Relaxed structures: amorphous Al75Ba15Hf10 oxide

A learned potential made each cell by melting and quenching, and DFT then relaxed it at 0 K.

A cell of the glass, with its volume free (Al30Ba6Hf4O59), relaxed in r2SCAN+rVV10:
99
Lattice="10.8961 0 0 0 10.8961 0 0 0 10.8961" pbc="T T T"
Al 7.39 2.052 0.176
O 3.285 3.598 0.315
Al 1.247 3.758 0.269
O 9.152 1.954 0.408
Al 7.303 8.662 0.582
O 0.869 2.068 0.659
Al 4.488 2.388 0.75
O 6.095 3.145 0.724
Ba 9.447 6.229 0.766
Al 5.151 10.732 0.866
O 6.86 0.546 1.028
O 3.784 6.828 1.134
O 6.391 7.285 1.2
O 0.491 7.934 1.208
O 0.179 10.745 1.169
Hf 1.898 6.507 1.388
O 8.661 9.291 1.545
O 4.068 9.553 1.575
Al 10.36 1.498 1.69
Al 4.871 8.028 1.866
Al 10.412 9.273 1.865
O 1.253 4.568 1.971
O 4.508 1.338 2.219
Al 7.683 10.692 2.481
Ba 6.002 4.98 2.593
O 9.198 0.665 2.806
O 6.476 9.417 2.839
O 10.594 2.572 3.182
Ba 2.402 10.443 3.219
O 9.963 6.47 3.409
Al 1.019 3.679 3.484
O 1.976 7.066 3.477
O 4.799 7.619 3.612
O 10.81 9.427 3.566
O 7.04 1.08 3.725
O 3.692 5.021 3.666
Al 5.325 1.343 3.801
O 8.26 4.086 3.801
Hf 8.711 2.193 4.105
O 7.233 6.606 4.135
Al 3.502 6.64 4.233
Al 6.543 8.242 4.217
O 2.289 2.573 4.26
Al 8.693 5.725 4.374
Al 0.512 6.604 4.379
O 5.303 2.945 4.53
Al 3.734 3.612 4.595
O 0.776 4.849 4.806
O 4.469 0.314 4.896
O 8.107 8.909 5.127
Hf 10.089 9.183 5.381
O 0.485 7.725 5.71
O 5.877 8.371 5.919
O 9.475 5.599 5.981
O 3.582 6.545 6.036
O 8.749 1.921 6.058
Al 2.084 2.384 6.107
O 3.196 3.777 6.273
O 3.15 9.182 6.345
O 0.404 2.724 6.354
Al 3.851 10.748 6.43
O 10.68 10.764 6.382
Al 10.832 4.482 6.459
Al 4.377 8.006 6.7
Al 7.476 8.261 6.756
O 2.738 1.074 6.977
Al 10.196 1.437 6.952
Al 2.901 5.295 7.099
Ba 6.306 2.438 7.234
O 9.311 8.21 7.305
O 1.183 5.405 7.429
Al 9.139 6.279 7.637
O 7.4 6.6 7.556
O 9.816 4.249 8.043
O 4.83 10.865 7.995
O 7.336 9.519 8.11
Ba 1.267 8.356 8.233
O 4.773 8.117 8.4
O 3.746 5.289 8.604
O 10.214 1.619 8.713
O 4.193 2.589 8.711
Al 5.717 9.54 8.832
Al 3.594 0.952 8.949
Al 8.888 8.915 8.919
O 10.239 6.55 9.01
Al 0.364 5.05 9.123
O 1.526 3.535 9.297
O 2.112 0.057 9.373
O 7.648 2.755 9.424
Al 3.241 3.83 9.43
Al 9.41 3.035 9.487
O 10.266 9.818 9.47
Ba 5.882 6.166 9.665
Hf 0.394 0.526 10.107
O 8.141 7.925 10.144
O 10.338 4.157 10.527
O 1.421 5.699 10.536
O 4.387 0.932 10.606
O 5.966 9.53 10.582

A cell of the glass, with its volume free (Al30Ba6Hf4O59), relaxed in r2SCAN+rVV10:
99
Lattice="10.8951 0 0 0 10.8951 0 0 0 10.8951" pbc="T T T"
O 2.923 8.401 0.008
Al 6.121 8.375 0.205
O 5.484 10.017 0.247
Ba 8.445 10.675 0.225
O 9.818 5.2 0.515
O 1.017 2.009 1.002
O 4.924 4.782 1.032
O 0.018 9.684 1.039
O 6.292 2.453 1.303
Al 0.966 0.327 1.416
O 0.715 7.3 1.404
O 2.695 10.705 1.578
Al 0.049 5.666 1.742
O 1.515 4.721 1.786
Ba 3.431 6.646 1.906
O 6.204 7.996 1.921
Al 4.901 3.327 2.023
O 8.798 7.82 2.028
Al 10.437 8.344 2.211
Al 1.656 3.038 2.3
O 3.349 2.683 2.379
Ba 7.561 5.436 2.502
Al 7.541 8.724 2.853
O 8.351 10.331 2.949
O 0.148 0.468 2.998
Al 3.324 10.444 3.203
O 10.208 5.542 3.302
O 5.47 3.816 3.637
O 3.196 8.739 3.639
O 5.03 10.444 3.592
O 0.481 2.928 3.686
Al 9.894 10.352 3.841
O 10.65 8.794 3.864
Ba 6.796 1.379 4.046
O 2.392 0.638 4.257
Al 10.148 4.112 4.299
Al 4.914 8.733 4.326
O 8.424 3.665 4.382
Al 0.664 1.342 4.527
O 6.901 8.539 4.459
O 4.735 7.023 4.855
Al 4.563 4.016 5.121
Ba 1.804 7.081 5.12
O 10.106 0.429 5.326
O 2.913 4.57 5.335
Al 3.03 1.358 5.697
O 0.038 4.37 5.85
O 4.435 2.368 5.931
Al 7.491 4.134 5.886
O 1.44 2.076 6.071
O 5.824 4.91 6.08
Al 6.873 9.124 6.098
O 5.091 9.338 6.06
O 7.691 10.665 6.34
O 8.512 5.421 6.381
Al 5.376 6.625 6.445
Al 1.688 3.861 6.451
O 7.09 2.586 6.566
O 10.818 7.397 6.754
Al 9.465 10.712 6.944
O 3.036 0.171 6.973
O 6.742 7.696 7.197
Hf 10.184 5.604 7.334
Al 4.438 10.128 7.433
O 0.297 10.27 7.535
Al 7.187 1.196 7.594
O 5.573 0.499 7.74
O 1.444 5.246 7.667
O 4.041 6.663 7.653
O 9.037 9.116 7.837
O 2.882 3.35 7.855
Al 10.745 8.595 7.993
O 8.883 1.049 8.145
Hf 4.694 2.393 8.18
Al 3.232 5.151 8.261
Hf 1.611 0.615 8.453
Al 7.933 7.909 8.534
O 9.644 4.104 8.815
O 3.945 9.213 8.822
O 0.358 1.98 8.917
O 4.866 4.326 8.928
O 8.906 6.513 8.877
Al 9.578 2.364 9.095
O 6.517 2.174 9.19
O 3.516 1.2 9.438
Al 3.717 7.5 9.41
O 0.46 7.971 9.444
O 2.997 5.914 9.859
Al 8.832 5.184 10.004
O 7.486 8.584 10.055
O 1.539 10.439 10.116
Ba 1.262 3.991 10.205
Al 5.408 5.247 10.326
O 5.288 7.04 10.269
O 7.178 4.687 10.479
O 8.767 2.286 10.641
Al 7.104 2.849 10.701
Hf 3.65 10.401 10.655
Al 1.124 8.642 10.857

A cell of the glass, with its volume free (Al30Ba6Hf4O59), relaxed in r2SCAN+rVV10:
99
Lattice="10.7958 0 0 0 10.7958 0 0 0 10.7958" pbc="T T T"
O 1.707 8.812 0
Ba 1.688 0.733 0.14
Al 10.275 3.677 0.068
O 3.379 4.26 0.148
Al 4.69 3.093 0.181
O 6.711 1.3 0.534
O 9.144 2.43 0.643
Al 7.438 2.973 0.596
Al 0.974 7.383 0.581
O 0.368 4.509 1.309
Al 2.161 4.526 1.351
O 3.768 8.287 1.386
Ba 8.597 9.438 1.396
Ba 6.209 5.994 1.473
O 2.002 6.328 1.629
O 10.499 7.64 1.729
Al 4.21 9.964 1.677
O 4.849 2.357 1.763
O 10.572 0.287 1.966
Al 9.447 1.56 2.184
O 7.456 3.748 2.184
O 5.837 10.097 2.345
O 3.11 0.342 2.417
Al 6.222 1.123 2.395
O 2.222 3.063 2.436
Al 3.316 7.186 2.7
O 7.943 0.988 2.914
O 4.079 5.576 2.94
Al 3.654 2.016 3.013
O 10.024 2.865 3.231
Hf 0.329 6.484 3.232
O 7.281 7.962 3.207
O 9.1 5.67 3.337
Al 8.627 3.975 3.45
Al 0.914 3.142 3.669
O 4.464 8.129 3.828
Al 5.991 9.041 3.827
O 5.174 1.215 3.904
O 1.974 7.488 3.877
Ba 1.192 10.041 4.046
Al 8.443 7.087 4.127
O 0.948 4.798 4.366
Al 4.273 4.919 4.539
O 10.063 7.764 4.502
O 3.866 3.198 4.565
O 1.368 1.883 4.758
O 8.147 3.543 5.03
O 6.414 9.806 5.33
Al 4.747 1.872 5.44
O 5.827 5.159 5.36
Al 3.69 7.73 5.412
O 3.262 5.945 5.625
Ba 8.314 0.952 5.664
O 8.01 6.994 5.784
Al 6.815 3.849 6.027
Al 1.647 5.255 5.968
O 2.976 9.191 5.991
O 10.65 9.794 6.249
O 5.239 7.594 6.284
O 3.484 1.138 6.447
Al 1.969 2.142 6.376
O 6.01 2.408 6.426
Al 6.561 6.416 6.616
Hf 9.731 7.997 6.639
O 0.756 6.538 6.777
O 2.067 3.82 6.878
Al 6.317 8.986 6.916
O 8.212 9.42 7.25
Al 3.508 10.297 7.201
O 0.931 1.23 7.444
O 7.1 4.84 7.476
O 9.412 3.066 7.64
Al 0.594 10.205 7.848
O 6.799 7.529 8.009
O 5.101 9.954 7.983
Al 8.732 4.569 8.142
O 9.311 6.277 8.061
O 7.351 1.03 8.436
Al 1.059 7.099 8.447
O 0.029 8.527 8.359
Al 10.51 2.009 8.456
Ba 4.15 4.839 8.463
O 2.349 10.046 8.515
Al 8.377 10.448 8.678
O 2.761 7.056 8.808
O 10.029 0.261 8.902
Hf 5.791 0.596 9.576
O 4.468 2.067 9.565
Al 6.816 7.947 9.659
O 0.496 2.774 9.803
Al 9.378 6.374 9.823
O 7.295 9.655 9.868
O 9.034 4.622 9.972
O 0.336 6.485 10.003
Hf 3.52 8.559 9.959
O 5.236 7.474 10.192
O 6.199 3.938 10.59
O 8.107 7.22 10.62
O 4.341 10.329 10.723
